Relaxed structures: Fm-3m NaCl(100) on P4/nmm PrSF(001)

1 cell of NaCl(100) on 1 of PrSF(001), with [01-1] along [100]; the film is strained by +1.2% and +1.2% in the plane and −0.2% along its normal. The learned potential PET-MAD placed the film on the substrate, for up to three pairs of terminations. DFT then relaxed up to 6 Å on each side of the interface, with the rest of the substrate held and the rest of the film rigid, and the same atoms of each slab alone.

The interface (7 Cl, 6 F, 7 Na, 6 Pr and 6 S atoms), relaxed in r2SCAN+rVV10:
32
Lattice="3.9719 0 0 0 3.9719 0 0 0 51.84" pbc="T T F"
S 1.99 0 6.796
Pr 0.005 1.98 7.726
F 1.989 1.982 9.369
F 0.006 3.968 9.371
Pr 1.987 3.97 10.996
S 0 1.986 11.865
S 1.986 0 13.938
Pr 0 1.986 14.784
F 0 0 16.366
F 1.986 1.986 16.366
Pr 1.986 0 17.947
S 0 1.986 18.793
S 1.986 0 20.867
Pr 0 1.987 21.717
F 0 0.001 23.301
F 1.986 1.988 23.301
Pr 1.986 0.002 24.896
S 0 1.989 25.716
Cl 1.985 0.006 28.228
Na 3.971 1.993 28.385
Na 1.984 0.01 31.059
Cl 3.97 1.996 31.108
Cl 1.984 0.012 33.864
Na 3.97 1.998 33.864
Na 1.984 0.012 36.634
Cl 3.97 1.998 36.634
Cl 1.984 0.012 39.403
Na 3.97 1.998 39.403
Na 1.995 0.017 42.191
Cl 3.971 1.996 42.16
Na 0.001 1.997 44.889
Cl 1.986 0.009 44.992

The strained slab of Fm-3m NaCl(100) alone (7 Cl and 7 Na atoms), relaxed in r2SCAN+rVV10:
14
Lattice="3.9719 0 0 0 3.9719 0 0 0 30.24" pbc="T T F"
Cl 1.983 0.021 6.761
Na 3.969 2.007 6.864
Na 1.982 0.021 9.565
Cl 3.968 2.008 9.596
Cl 1.982 0.024 12.351
Na 3.968 2.01 12.351
Na 1.982 0.024 15.121
Cl 3.968 2.01 15.121
Cl 1.982 0.024 17.89
Na 3.968 2.01 17.89
Cl 3.969 2.008 20.647
Na 1.993 0.029 20.678
Na 3.971 2.008 23.375
Cl 1.984 0.021 23.479
